Relaxed point defects in Al4GeO8 (C2/m)

Each is one defect in a periodic cell, named by the atoms that it adds and removes. Nearby atoms may have rearranged, and its site needn't be the most stable one. Unless it was free, the lattice is the bulk crystal's, which may come from another functional.

Ge in place of one O atom (Al32Ge9O63, charge +4), loosely relaxed in r2SCAN:
104
Lattice="5.1898 -5.8218 -7.5281 -5.1898 -5.8218 7.5281 -6.5411 -5.8218 -7.5228" pbc="T T T"
Al -0.227 -10.131 -12.294
O -2.004 -10.252 -11.617
O 0.04 -8.745 -11.002
Al -1.921 -11.645 -10.259
Al -1.812 -8.724 -10.266
O -3.628 -8.736 -9.854
O -3.674 -11.645 -9.842
Al 1.323 -8.769 -9.763
Al -4.593 -13.112 -9.663
Al -4.594 -10.178 -9.663
O -1.365 -10.221 -9.234
O -1.414 -7.255 -9.145
O -5.359 -16.074 -8.111
O -5.403 -13.115 -8.106
O -5.406 -10.173 -8.106
O 0.585 -8.84 -8.15
O -5.358 -7.214 -8.112
Ge -0.441 -7.437 -7.616
Ge -6.537 -14.527 -7.515
Ge -6.514 -11.646 -7.499
Ge -0.707 -10.222 -7.498
Ge -6.538 -8.759 -7.514
O -1.85 -11.645 -6.973
O -1.759 -8.712 -7.008
Ge -3.867 -5.822 -6.981
O -5.575 -5.822 -5.964
O -5.715 -14.564 -5.875
O -5.698 -11.644 -5.857
O -5.714 -8.725 -5.876
O 0.051 -7.247 -5.893
O 0.074 -10.168 -5.844
Al -2.624 -11.645 -5.376
Al -2.538 -8.688 -5.413
Al 3.242 -7.273 -5.369
Al 3.243 -4.373 -5.369
O -3.516 -7.201 -5.251
O -3.517 -4.444 -5.25
O -3.504 -13.15 -5.207
O -3.503 -10.14 -5.207
O 2.314 -8.729 -5.196
O 2.292 -5.823 -5.212
Al -5.333 -13.098 -4.798
Al -5.333 -10.19 -4.797
Al 0.493 -8.736 -4.769
Al -5.417 -7.336 -4.767
Al 0.467 -5.822 -4.783
Al -3.04 -5.823 -4.185
O -1.375 -11.644 -4.083
O -1.363 -8.692 -4.058
O -7.194 -7.216 -4.089
O -7.209 -13.113 -4.048
O -7.209 -10.175 -4.049
O -1.303 -5.823 -4.002
O -4.929 -5.823 -3.558
O -5.14 -11.645 -3.464
O 0.687 -10.184 -3.467
O -5.149 -8.721 -3.473
O 0.73 -7.288 -3.473
O 0.73 -4.357 -3.472
Al -6.984 -11.644 -2.77
Al -1.166 -10.186 -2.791
Al -7.001 -8.744 -2.738
Al -1.043 -7.283 -2.716
Al -1.045 -4.362 -2.717
O -2.99 -7.167 -2.506
O -2.991 -4.477 -2.505
O -2.983 -13.111 -2.342
O -8.825 -11.644 -2.336
O -2.983 -10.177 -2.342
O -8.817 -8.732 -2.327
Al -9.786 -13.105 -2.211
Al -3.902 -11.644 -2.177
Al -9.787 -10.183 -2.211
Al -3.866 -8.697 -2.235
Al -4 -5.823 -1.954
O -0.833 -11.644 -1.71
O -0.788 -8.754 -1.652
O -6.556 -7.245 -1.706
O -0.787 -2.892 -1.652
O -6.604 -10.212 -1.616
O -0.77 -5.822 -1.633
O -4.724 -11.644 -0.559
O -4.604 -8.626 -0.622
O -4.711 -5.823 -0.427
Ge -0.132 -11.645 -0.073
Ge -5.63 -10.029 -0.087
Ge -5.896 -7.246 0.03
O -6.949 -8.755 0.52
O -1.096 -10.203 0.604
O -1.109 -7.279 0.602
O -1.106 -4.367 0.6
O -1.098 -1.441 0.604
O -5.137 -10.219 1.635
O -5.115 -7.299 1.684
Al -7.728 -8.779 2.115
Al -1.925 -7.277 2.165
Al -1.925 -4.368 2.163
O -2.875 -8.739 2.332
O -2.873 -5.822 2.349
Al -4.708 -5.822 2.736
Al -4.696 -8.731 2.758
O -6.552 -8.775 3.47
O -4.503 -7.283 4.061
Al -6.356 -7.282 4.737

Ge in place of one O atom (Al32Ge9O63, charge +6), loosely relaxed in r2SCAN:
104
Lattice="5.1898 -5.8218 -7.5281 -5.1898 -5.8218 7.5281 -6.5411 -5.8218 -7.5228" pbc="T T T"
Al -0.353 -10.121 -12.229
O -2.059 -10.255 -11.561
O 0.063 -8.763 -11.037
Al -1.999 -11.644 -10.17
Al -1.823 -8.712 -10.21
O -3.721 -11.645 -9.758
Al 1.346 -8.773 -9.795
O -3.63 -8.737 -9.78
Al -4.63 -13.123 -9.625
Al -4.629 -10.166 -9.625
O -1.304 -10.232 -9.245
O -1.347 -7.253 -9.135
O 0.656 -8.849 -8.163
O -5.455 -13.122 -8.069
O -5.453 -10.165 -8.069
O -5.203 -7.069 -7.988
Ge -0.356 -7.439 -7.62
Ge -6.556 -11.643 -7.492
Ge -0.627 -10.228 -7.502
O -1.684 -8.728 -7.055
O -1.781 -11.644 -6.986
Ge -4.264 -5.823 -6.89
O -5.776 -14.589 -5.865
O -5.777 -8.699 -5.865
O 0.091 -7.253 -5.894
O -5.781 -5.823 -5.886
O -5.746 -11.644 -5.849
O 0.126 -10.177 -5.834
O -3.484 -7.085 -5.603
O -3.483 -4.56 -5.604
Al -2.517 -8.69 -5.513
Al -2.613 -11.644 -5.418
O -3.504 -13.165 -5.27
O -3.505 -10.124 -5.27
Al 3.203 -7.283 -5.326
Al 3.203 -4.362 -5.326
O 2.292 -5.823 -5.192
O 2.316 -8.743 -5.144
Al -5.322 -13.096 -4.804
Al -5.323 -10.193 -4.804
Al 0.501 -8.737 -4.766
Al 0.474 -5.822 -4.789
Al -5.544 -7.347 -4.7
Al -3.013 -5.823 -4.303
O -1.369 -11.644 -4.1
O -1.379 -8.679 -4.097
O -7.199 -13.122 -4.008
O -7.2 -10.167 -4.007
O -7.25 -7.212 -4.032
O -1.293 -5.822 -4.045
O -4.85 -5.823 -3.676
O -5.111 -11.644 -3.487
O -5.128 -8.705 -3.508
O 0.72 -7.291 -3.458
O 0.721 -4.354 -3.458
O 0.691 -10.184 -3.419
Al -6.929 -11.645 -2.75
Al -1.168 -10.181 -2.83
Al -7.014 -8.755 -2.681
Al -1.047 -7.279 -2.744
Al -1.047 -4.366 -2.744
O -2.991 -7.164 -2.622
O -2.991 -4.481 -2.622
O -2.962 -13.115 -2.375
O -2.962 -10.174 -2.374
O -8.821 -8.73 -2.251
Al -3.843 -8.695 -2.267
Al -9.757 -13.091 -2.18
O -8.757 -11.645 -2.209
Al -3.874 -11.645 -2.198
Al -9.757 -10.198 -2.18
Al -3.991 -5.823 -2.014
O -0.82 -11.645 -1.729
O -6.494 -7.235 -1.717
O -6.539 -10.214 -1.606
O -0.757 -8.774 -1.648
O -0.803 -5.823 -1.636
O -0.757 -2.87 -1.647
O -4.647 -11.644 -0.563
O -4.534 -8.618 -0.636
O -10.393 -10.399 -0.46
O -4.636 -5.822 -0.45
Ge -0.332 -11.644 -0.06
Ge -5.546 -10.028 -0.091
Ge -5.817 -7.238 0.026
Ge -0.101 -8.633 0.054
Ge -0.101 -3.013 0.054
O -6.872 -8.738 0.473
O -1.166 -10.169 0.6
O -1.181 -7.25 0.623
O -1.184 -4.395 0.623
O -1.165 -1.476 0.6
O -5.098 -10.213 1.635
O -5.062 -7.29 1.693
Al -7.707 -8.778 2.015
Al -1.93 -7.266 2.226
Al -1.931 -4.378 2.227
O -2.873 -8.723 2.384
O -2.862 -5.823 2.458
Al -4.687 -8.729 2.763
Al -4.695 -5.822 2.753
O -6.568 -8.788 3.431
O -4.498 -7.283 4.109
Al -6.358 -7.287 4.697

Ge in place of one O atom (Al32Ge9O63, charge -2), loosely relaxed in r2SCAN:
104
Lattice="5.1898 -5.8218 -7.5281 -5.1898 -5.8218 7.5281 -6.5411 -5.8218 -7.5228" pbc="T T T"
Al -0.197 -10.183 -12.283
O -2.057 -10.194 -11.62
O -0.003 -8.754 -11.008
Al -1.839 -11.644 -10.266
Al -1.822 -8.743 -10.323
O -3.671 -11.644 -9.868
O -3.654 -8.723 -9.885
Al -4.594 -13.111 -9.685
Al -4.594 -10.178 -9.686
Al 1.197 -8.726 -9.663
O -1.327 -7.308 -9.405
O -1.482 -10.193 -9.216
O -5.436 -16.017 -8.153
O -5.436 -7.27 -8.152
O -5.396 -13.113 -8.122
O -5.396 -10.175 -8.122
O 0.402 -8.735 -8.089
Ge -6.528 -14.56 -7.534
Ge -6.514 -11.644 -7.529
Ge -0.709 -10.183 -7.512
Ge -6.529 -8.727 -7.534
Ge -0.77 -7.221 -7.529
Ge -2.674 -5.826 -7.397
O -1.819 -11.644 -6.942
O -1.869 -8.876 -6.926
O -5.704 -14.574 -5.892
O -5.697 -11.644 -5.905
O -5.704 -8.714 -5.892
O -5.719 -5.822 -5.855
O 0.122 -10.195 -5.842
O 0.133 -7.288 -5.824
Al -2.612 -11.644 -5.376
Al -2.607 -8.718 -5.354
Al 3.239 -7.277 -5.389
Al 3.24 -4.366 -5.389
O -3.542 -13.101 -5.169
O -3.542 -10.188 -5.17
O 2.318 -8.739 -5.198
O 2.317 -5.822 -5.176
Al -2.7 -5.823 -5.128
O -3.576 -7.343 -4.903
O -3.576 -4.303 -4.903
Al -5.36 -13.107 -4.802
Al -5.36 -10.181 -4.802
Al 0.473 -8.732 -4.779
Al -5.387 -7.283 -4.755
Al 0.463 -5.822 -4.789
O -7.215 -13.105 -4.182
O -7.215 -10.183 -4.182
O -1.376 -11.644 -4.064
O -7.246 -7.272 -4.092
O -1.363 -8.732 -4.045
O -1.362 -5.822 -3.953
O -5.139 -11.644 -3.538
O -5.193 -8.712 -3.48
O 0.689 -10.189 -3.449
O 0.697 -7.284 -3.431
O -5.201 -5.822 -3.423
O 0.697 -4.361 -3.431
Al -6.983 -11.644 -2.839
Al -7.011 -8.723 -2.795
Al -1.183 -10.188 -2.75
Al -1.174 -7.285 -2.71
Al -1.175 -4.36 -2.71
O -8.869 -11.644 -2.611
O -3.018 -13.114 -2.362
O -3.017 -10.173 -2.362
O -8.844 -8.743 -2.357
Al -9.764 -13.077 -2.17
Al -3.96 -11.643 -2.166
Al -9.764 -10.212 -2.171
O -3.011 -7.281 -2.247
O -3.012 -4.363 -2.248
Al -3.993 -8.739 -2.134
Al -3.961 -5.822 -2.107
O -6.517 -10.157 -1.876
O -0.831 -11.644 -1.66
O -0.811 -8.742 -1.655
O -6.672 -7.274 -1.687
O -0.812 -2.903 -1.654
O -0.787 -5.822 -1.635
O -4.637 -11.643 -0.578
O -4.788 -8.73 -0.56
O -4.77 -5.822 -0.556
Ge -11.723 -11.644 -0.001
Ge -5.961 -10.244 -0.001
Ge -5.898 -7.284 0.017
O -1.117 -10.194 0.59
O -7.059 -8.592 0.602
O -1.11 -7.287 0.561
O -1.11 -4.358 0.56
O -1.117 -1.45 0.59
O -5.058 -10.178 1.704
O -5.068 -7.272 1.686
Al -1.945 -7.274 2.106
Al -1.945 -4.371 2.106
Al -7.797 -8.749 2.175
O -2.887 -5.822 2.244
O -2.872 -8.728 2.33
Al -4.717 -8.735 2.75
Al -4.703 -5.822 2.747
O -6.553 -8.734 3.483
O -4.501 -7.277 4.079
Al -6.372 -7.278 4.779

Ge in place of one O atom (Al32Ge9O63, charge -4), loosely relaxed in r2SCAN:
104
Lattice="5.1898 -5.8218 -7.5281 -5.1898 -5.8218 7.5281 -6.5411 -5.8218 -7.5228" pbc="T T T"
Al -0.258 -10.069 -12.309
O -2.058 -10.101 -11.405
O 0.039 -8.689 -10.944
Al -1.829 -11.643 -10.251
Al -1.856 -8.717 -10.215
O -3.65 -11.643 -9.786
O -3.647 -8.737 -9.845
Al -4.604 -13.109 -9.653
Al -4.605 -10.177 -9.653
Al 1.302 -8.721 -9.688
O -1.413 -10.188 -9.134
O -1.502 -7.274 -9.137
O -5.296 -15.657 -8.111
O -5.427 -13.028 -8.107
O -5.427 -10.259 -8.107
O 0.494 -8.695 -8.124
O -5.294 -7.631 -8.111
Ge -6.529 -11.644 -7.505
Ge -0.593 -10.184 -7.515
Ge -0.665 -7.272 -7.503
O -1.726 -11.642 -6.939
O -1.755 -8.745 -6.927
O -1.807 -5.822 -6.9
Ge -6.298 -5.822 -6.3
O 0.248 -10.169 -5.894
O 0.166 -7.272 -5.866
O -5.807 -14.402 -5.795
O -5.694 -11.643 -5.799
O -5.807 -8.884 -5.795
Al -2.59 -11.642 -5.413
Al -2.59 -8.736 -5.384
Al 3.444 -7.193 -5.391
Al -2.666 -5.821 -5.365
Al 3.445 -4.449 -5.39
O -3.517 -13.094 -5.21
O -3.517 -10.191 -5.209
O -3.551 -7.308 -5.173
O -3.55 -4.334 -5.173
O 2.306 -5.821 -5.06
O 2.397 -8.697 -5.033
Al 0.6 -8.706 -4.78
Al -5.448 -7.395 -4.781
Al 0.537 -5.821 -4.769
Al -5.359 -13.046 -4.708
Al -5.359 -10.24 -4.708
O -1.295 -11.644 -4.219
O -1.319 -8.727 -4.142
O -1.377 -5.821 -4.105
O -7.217 -13.052 -3.997
O -7.217 -10.234 -3.997
O -7.249 -7.363 -3.877
O 0.74 -10.17 -3.5
O -5.179 -5.822 -3.454
O -5.092 -11.643 -3.357
O -5.152 -8.775 -3.416
O 0.696 -7.259 -3.449
O 0.696 -4.384 -3.449
Al -1.084 -10.151 -2.851
Al -1.137 -7.258 -2.767
Al -1.137 -4.384 -2.767
Al -7.049 -11.643 -2.701
Al -7.046 -8.747 -2.687
O -2.935 -13.128 -2.463
O -2.936 -10.157 -2.462
O -2.991 -7.272 -2.376
O -2.991 -4.37 -2.376
O -8.892 -11.643 -2.273
O -8.837 -8.728 -2.316
Al -3.888 -8.742 -2.16
Al -3.932 -5.821 -2.191
Al -9.827 -13.12 -2.092
Al -9.828 -10.167 -2.093
Al -3.75 -11.643 -2.009
O -0.676 -11.644 -1.917
O -0.778 -8.697 -1.764
O -0.778 -2.946 -1.763
O -0.82 -5.821 -1.697
O -6.692 -10.19 -1.608
O -6.603 -7.277 -1.606
O -4.799 -11.643 -0.586
O -4.696 -8.769 -0.596
O -4.656 -5.82 -0.585
Ge -1.589 -11.643 -0.238
Ge -5.855 -10.192 0.025
Ge -0.028 -8.727 -0.01
Ge -5.783 -7.279 0.013
Ge -0.028 -2.917 -0.01
O -1.556 -9.592 0.478
O -1.555 -2.051 0.477
O -6.944 -8.719 0.601
O -1.122 -7.166 0.584
O -1.122 -4.477 0.585
O -4.942 -7.296 1.633
O -5.024 -10.192 1.661
Al -7.78 -8.727 2.143
Al -1.879 -7.315 2.163
Al -1.879 -4.328 2.163
O -2.804 -5.822 2.374
O -2.792 -8.768 2.496
Al -4.589 -8.759 2.748
Al -4.616 -5.822 2.733
O -6.509 -8.737 3.386
O -4.449 -7.295 4.028
Al -6.274 -7.314 4.677

Ge in place of one O atom (Al32Ge9O63, charge +3, atomic moments summing to 0.6 μB), loosely relaxed in r2SCAN:
104
Lattice="5.1898 -5.8218 -7.5281 -5.1898 -5.8218 7.5281 -6.5411 -5.8218 -7.5228" pbc="T T T"
Al -0.226 -10.134 -12.307
O -1.999 -10.248 -11.62
O 0.044 -8.748 -11.013
Al -1.91 -11.645 -10.26
Al -1.804 -8.719 -10.273
O -3.625 -8.735 -9.86
O -3.664 -11.644 -9.831
Al -4.585 -13.11 -9.66
Al -4.585 -10.179 -9.66
Al 1.287 -8.753 -9.721
O -1.358 -10.22 -9.243
O -1.416 -7.253 -9.2
O -5.373 -16.054 -8.126
O -5.405 -13.113 -8.109
O -5.405 -10.175 -8.109
O 0.512 -8.772 -8.13
O -5.374 -7.235 -8.125
Ge -0.543 -7.299 -7.57
Ge -6.533 -14.536 -7.521
Ge -6.514 -11.644 -7.501
Ge -0.701 -10.182 -7.5
Ge -6.534 -8.753 -7.521
O -1.833 -11.645 -6.98
O -1.792 -8.706 -6.997
Ge -3.761 -5.823 -6.968
O -5.574 -5.823 -5.963
O -5.703 -14.562 -5.885
O -5.692 -11.644 -5.869
O -5.703 -8.726 -5.885
O 0.105 -7.26 -5.857
O 0.075 -10.165 -5.84
Al -2.613 -11.644 -5.393
Al -2.54 -8.691 -5.402
Al 3.245 -7.273 -5.371
Al 3.245 -4.372 -5.371
O -3.511 -7.193 -5.253
O -3.511 -4.453 -5.252
O -3.501 -13.144 -5.21
O -3.501 -10.145 -5.21
O 2.326 -8.732 -5.186
O 2.311 -5.822 -5.181
Al -5.326 -13.096 -4.803
Al -5.327 -10.192 -4.802
Al 0.499 -8.728 -4.775
Al -5.416 -7.332 -4.779
Al 0.475 -5.822 -4.775
Al -3.044 -5.823 -4.174
O -7.203 -13.11 -4.075
O -1.373 -11.644 -4.087
O -7.203 -10.178 -4.076
O -1.36 -8.686 -4.054
O -7.189 -7.219 -4.092
O -1.312 -5.823 -3.984
O -4.927 -5.823 -3.559
O -5.13 -11.644 -3.486
O 0.687 -10.18 -3.468
O -5.146 -8.718 -3.485
O 0.728 -7.285 -3.447
O 0.728 -4.36 -3.447
Al -6.984 -11.644 -2.787
Al -1.167 -10.182 -2.791
Al -6.994 -8.748 -2.744
Al -1.053 -7.286 -2.71
Al -1.053 -4.36 -2.711
O -3.011 -7.179 -2.483
O -3.011 -4.466 -2.483
O -2.978 -13.125 -2.373
O -8.835 -11.644 -2.354
O -2.978 -10.164 -2.373
O -8.815 -8.731 -2.332
Al -9.787 -13.107 -2.213
Al -3.879 -11.644 -2.201
Al -9.787 -10.182 -2.213
Al -3.904 -8.714 -2.193
Al -4.012 -5.822 -1.943
O -0.836 -11.644 -1.706
O -6.607 -10.214 -1.672
O -6.548 -7.247 -1.714
O -0.8 -8.751 -1.648
O -0.787 -5.823 -1.624
O -0.799 -2.894 -1.648
O -4.615 -11.644 -0.59
O -4.679 -8.696 -0.602
O -4.715 -5.823 -0.416
Ge -0.106 -11.644 -0.072
Ge -5.735 -10.169 -0.041
Ge -5.891 -7.287 0.029
O -6.983 -8.761 0.531
O -1.092 -10.205 0.605
O -1.106 -7.282 0.596
O -1.106 -4.363 0.597
O -1.092 -1.439 0.606
O -5.084 -10.207 1.671
O -5.115 -7.302 1.689
Al -7.73 -8.776 2.126
Al -1.923 -7.275 2.157
Al -1.924 -4.369 2.157
O -2.864 -8.734 2.342
O -2.875 -5.823 2.337
Al -4.713 -5.822 2.731
Al -4.691 -8.739 2.753
O -6.55 -8.781 3.474
O -4.503 -7.287 4.06
Al -6.357 -7.285 4.737

Ge in place of one O atom (Al32Ge9O63, charge +1, atomic moments summing to 0.7 μB), loosely relaxed in r2SCAN:
104
Lattice="5.1898 -5.8218 -7.5281 -5.1898 -5.8218 7.5281 -6.5411 -5.8218 -7.5228" pbc="T T T"
Al -0.207 -10.161 -12.372
O -2.009 -10.224 -11.597
O 0.032 -8.742 -11.024
Al -1.891 -11.644 -10.268
Al -1.801 -8.733 -10.292
O -3.656 -11.644 -9.816
O -3.627 -8.738 -9.848
Al -4.589 -13.108 -9.654
Al -4.589 -10.18 -9.654
Al 1.253 -8.744 -9.709
O -1.423 -7.257 -9.25
O -1.347 -10.225 -9.239
O -5.448 -16.003 -8.147
O -5.428 -13.108 -8.117
O -5.428 -10.181 -8.117
O 0.473 -8.737 -8.118
O -5.449 -7.287 -8.147
Ge -6.536 -11.645 -7.512
Ge -0.677 -10.179 -7.491
Ge -0.63 -7.243 -7.515
Ge -2.81 -5.823 -7.318
O -1.803 -11.645 -6.959
O -1.796 -8.785 -6.971
O -5.728 -14.55 -5.892
O -5.706 -11.645 -5.88
O -5.728 -8.739 -5.892
O -5.747 -5.823 -5.881
O 0.122 -10.175 -5.831
O 0.146 -7.275 -5.832
Al -2.599 -11.645 -5.386
Al -2.559 -8.705 -5.391
Al 3.259 -7.273 -5.372
Al 3.26 -4.372 -5.372
O -3.512 -13.124 -5.205
O -3.512 -10.166 -5.205
O 2.335 -8.731 -5.16
O -3.516 -7.25 -5.201
O -3.516 -4.397 -5.202
O 2.329 -5.822 -5.147
Al -5.335 -13.101 -4.812
Al -5.335 -10.188 -4.812
Al 0.502 -8.732 -4.762
Al -5.396 -7.307 -4.844
Al 0.484 -5.822 -4.772
Al -3.083 -5.823 -4.266
O -7.207 -13.104 -4.103
O -1.361 -11.644 -4.076
O -7.207 -10.184 -4.104
O -1.353 -8.706 -4.059
O -7.199 -7.242 -4.069
O -1.345 -5.823 -3.993
O -4.927 -5.823 -3.552
O -5.135 -11.645 -3.499
O -5.158 -8.725 -3.496
O 0.692 -10.179 -3.443
O 0.713 -7.277 -3.426
O 0.713 -4.367 -3.426
Al -6.977 -11.644 -2.841
Al -1.171 -10.187 -2.758
Al -6.991 -8.733 -2.764
Al -1.092 -7.282 -2.721
Al -1.092 -4.363 -2.721
O -3.029 -7.195 -2.45
O -2.996 -13.121 -2.381
O -8.841 -11.644 -2.396
O -2.996 -10.167 -2.381
O -3.029 -4.449 -2.45
O -8.817 -8.728 -2.32
Al -9.786 -13.106 -2.165
Al -3.904 -11.644 -2.183
Al -9.786 -10.182 -2.165
Al -3.937 -8.722 -2.181
Al -4.018 -5.822 -1.959
O -0.836 -11.644 -1.672
O -6.612 -10.208 -1.724
O -0.851 -8.729 -1.654
O -6.537 -7.241 -1.711
O -0.851 -2.916 -1.654
O -0.814 -5.823 -1.632
O -4.625 -11.644 -0.588
O -4.717 -8.729 -0.59
O -4.696 -5.822 -0.417
Ge -0.023 -11.645 -0.025
Ge -5.82 -10.224 0.013
Ge -0.019 -8.732 -0.012
Ge -5.866 -7.287 0.037
Ge -0.019 -2.914 -0.013
O -1.128 -10.189 0.591
O -6.985 -8.682 0.556
O -1.129 -7.276 0.585
O -1.129 -4.37 0.585
O -1.129 -1.457 0.591
O -5.043 -10.191 1.696
O -5.067 -7.291 1.697
Al -7.747 -8.763 2.137
Al -1.931 -7.276 2.148
Al -1.931 -4.368 2.148
O -2.87 -5.822 2.344
O -2.854 -8.736 2.368
Al -4.687 -8.734 2.766
Al -4.701 -5.822 2.755
O -6.543 -8.762 3.468
O -4.498 -7.287 4.085
Al -6.36 -7.28 4.769

Ge in place of one O atom (Al32Ge9O63, charge +5, atomic moments summing to 0.8 μB), loosely relaxed in r2SCAN:
104
Lattice="5.1898 -5.8218 -7.5281 -5.1898 -5.8218 7.5281 -6.5411 -5.8218 -7.5228" pbc="T T T"
Al -0.263 -10.124 -12.264
O -2.016 -10.253 -11.597
O 0.052 -8.752 -11.016
Al -1.95 -11.644 -10.223
Al -1.816 -8.718 -10.242
O -3.691 -11.644 -9.809
Al 1.333 -8.771 -9.774
O -3.63 -8.734 -9.822
Al -4.606 -13.115 -9.646
Al -4.606 -10.173 -9.646
O -1.342 -10.224 -9.238
O -1.387 -7.255 -9.138
O 0.613 -8.84 -8.154
O -5.295 -16.161 -8.054
O -5.423 -13.12 -8.088
O -5.422 -10.169 -8.088
O -5.295 -7.128 -8.054
Ge -0.407 -7.434 -7.614
Ge -6.53 -11.645 -7.495
Ge -0.677 -10.223 -7.499
O -1.82 -11.645 -6.979
O -1.728 -8.716 -7.027
Ge -4.108 -5.822 -6.973
O -5.74 -14.575 -5.87
O -5.719 -11.644 -5.852
O -5.74 -8.713 -5.87
O 0.069 -7.249 -5.891
O -5.663 -5.823 -5.939
O 0.099 -10.171 -5.842
Al -2.53 -8.687 -5.455
Al -2.62 -11.644 -5.398
O -3.522 -7.159 -5.396
O -3.522 -4.486 -5.395
Al 3.23 -7.278 -5.345
Al 3.23 -4.367 -5.346
O -3.504 -13.156 -5.233
O -3.504 -10.132 -5.234
O 2.318 -8.735 -5.17
O 2.298 -5.823 -5.199
Al -5.326 -13.095 -4.799
Al -5.326 -10.193 -4.799
Al 0.498 -8.736 -4.77
Al 0.474 -5.822 -4.785
Al -5.453 -7.342 -4.735
Al -3.027 -5.822 -4.247
O -1.372 -11.644 -4.096
O -1.369 -8.686 -4.074
O -7.205 -7.214 -4.068
O -7.203 -13.117 -4.029
O -7.203 -10.172 -4.029
O -1.298 -5.822 -4.02
O -4.887 -5.822 -3.599
O -5.127 -11.644 -3.472
O -5.138 -8.715 -3.488
O 0.726 -7.289 -3.464
O 0.726 -4.356 -3.464
O 0.688 -10.185 -3.448
Al -6.958 -11.645 -2.758
Al -1.17 -10.182 -2.817
Al -7.006 -8.749 -2.713
Al -1.043 -7.282 -2.728
Al -1.043 -4.363 -2.728
O -2.988 -7.166 -2.556
O -2.988 -4.479 -2.555
O -2.973 -13.115 -2.358
O -2.973 -10.174 -2.357
O -8.797 -11.644 -2.281
O -8.82 -8.732 -2.294
Al -9.774 -13.099 -2.203
Al -3.888 -11.644 -2.185
Al -9.774 -10.19 -2.203
Al -3.856 -8.695 -2.246
Al -3.989 -5.822 -1.972
O -0.837 -11.645 -1.729
O -0.76 -8.769 -1.651
O -6.532 -7.243 -1.709
O -0.76 -2.877 -1.651
O -6.577 -10.213 -1.609
O -0.781 -5.823 -1.633
O -4.687 -11.644 -0.561
O -4.577 -8.626 -0.627
O -4.683 -5.823 -0.435
Ge -0.25 -11.645 -0.076
Ge -5.596 -10.033 -0.085
Ge -0.041 -8.671 0.032
Ge -5.866 -7.245 0.029
Ge -0.04 -2.975 0.033
O -6.918 -8.752 0.501
O -1.131 -10.185 0.6
O -1.139 -7.268 0.609
O -1.139 -4.378 0.609
O -1.131 -1.462 0.601
O -5.12 -10.217 1.637
O -5.09 -7.295 1.686
Al -7.72 -8.78 2.073
Al -1.925 -7.272 2.192
Al -1.926 -4.373 2.192
O -2.872 -8.732 2.358
O -2.867 -5.822 2.396
Al -4.702 -5.822 2.739
Al -4.691 -8.73 2.758
O -6.558 -8.781 3.455
O -4.502 -7.281 4.08
Al -6.36 -7.285 4.711

Ge in place of one O atom (Al32Ge9O63, charge -1, atomic moments summing to 0.6 μB), loosely relaxed in r2SCAN:
104
Lattice="5.1898 -5.8218 -7.5281 -5.1898 -5.8218 7.5281 -6.5411 -5.8218 -7.5228" pbc="T T T"
Al -0.213 -10.179 -12.287
O -2.054 -10.193 -11.614
O -0.004 -8.739 -10.998
Al -1.84 -11.644 -10.267
Al -1.835 -8.737 -10.311
O -3.669 -11.644 -9.866
O -3.666 -8.728 -9.886
Al -4.598 -13.105 -9.68
Al -4.599 -10.184 -9.681
Al 1.213 -8.726 -9.671
O -1.402 -7.284 -9.358
O -1.473 -10.191 -9.215
O -5.424 -16.016 -8.143
O -5.405 -13.109 -8.119
O -5.405 -10.179 -8.12
O 0.409 -8.724 -8.1
O -5.424 -7.272 -8.143
Ge -6.531 -14.559 -7.533
Ge -6.525 -11.644 -7.532
Ge -0.705 -10.188 -7.515
Ge -6.532 -8.728 -7.533
Ge -0.715 -7.242 -7.518
Ge -2.599 -5.821 -7.379
O -1.814 -11.644 -6.945
O -1.845 -8.861 -6.927
O -5.717 -14.568 -5.885
O -5.714 -11.645 -5.898
O 0.132 -10.192 -5.853
O -5.718 -8.72 -5.885
O -5.722 -5.822 -5.855
O 0.131 -7.282 -5.819
Al -2.612 -11.645 -5.38
Al -2.601 -8.743 -5.358
Al 3.246 -7.277 -5.389
Al 3.247 -4.367 -5.389
O -3.548 -13.095 -5.173
O -3.548 -10.194 -5.173
O 2.317 -8.735 -5.198
O 2.321 -5.822 -5.177
Al -2.748 -5.824 -5.07
O -3.576 -7.348 -4.971
O -3.575 -4.298 -4.972
Al -5.366 -13.104 -4.805
Al -5.367 -10.185 -4.805
Al 0.479 -8.735 -4.777
Al -5.403 -7.288 -4.76
Al 0.485 -5.822 -4.776
O -7.227 -13.099 -4.164
O -7.226 -10.19 -4.166
O -1.374 -11.644 -4.072
O -1.364 -8.733 -4.051
O -7.244 -7.273 -4.086
O -1.368 -5.823 -3.987
O -5.152 -11.645 -3.523
O 0.687 -10.19 -3.461
O -5.194 -8.726 -3.472
O 0.693 -7.279 -3.432
O -5.183 -5.822 -3.437
O 0.693 -4.366 -3.433
Al -6.99 -11.643 -2.864
Al -1.18 -10.192 -2.752
Al -7.023 -8.728 -2.784
Al -1.166 -7.29 -2.712
Al -1.167 -4.355 -2.713
O -8.865 -11.644 -2.478
O -3.009 -13.112 -2.364
O -3.01 -10.176 -2.365
O -8.854 -8.739 -2.356
O -3.01 -7.279 -2.279
O -3.011 -4.366 -2.279
Al -9.793 -13.094 -2.179
Al -3.947 -11.644 -2.175
Al -9.793 -10.194 -2.179
Al -3.977 -8.739 -2.144
Al -3.959 -5.822 -2.106
O -6.586 -10.179 -1.834
O -0.815 -11.644 -1.667
O -0.806 -8.745 -1.659
O -6.662 -7.275 -1.687
O -0.806 -2.9 -1.659
O -0.797 -5.822 -1.647
O -4.633 -11.644 -0.586
O -4.78 -8.74 -0.572
O -4.761 -5.821 -0.555
Ge -11.723 -11.644 -0.001
Ge -5.905 -10.222 0.004
Ge -5.894 -7.277 0.013
O -1.116 -10.194 0.586
O -7.035 -8.604 0.6
O -1.12 -7.285 0.558
O -1.12 -4.36 0.557
O -1.116 -1.45 0.586
O -5.063 -10.185 1.707
O -5.058 -7.274 1.675
Al -1.948 -7.277 2.106
Al -1.947 -4.368 2.105
Al -7.791 -8.725 2.168
O -2.873 -8.733 2.329
O -2.88 -5.823 2.288
Al -4.712 -8.732 2.75
Al -4.705 -5.822 2.738
O -6.555 -8.734 3.477
O -4.503 -7.276 4.067
Al -6.37 -7.275 4.776
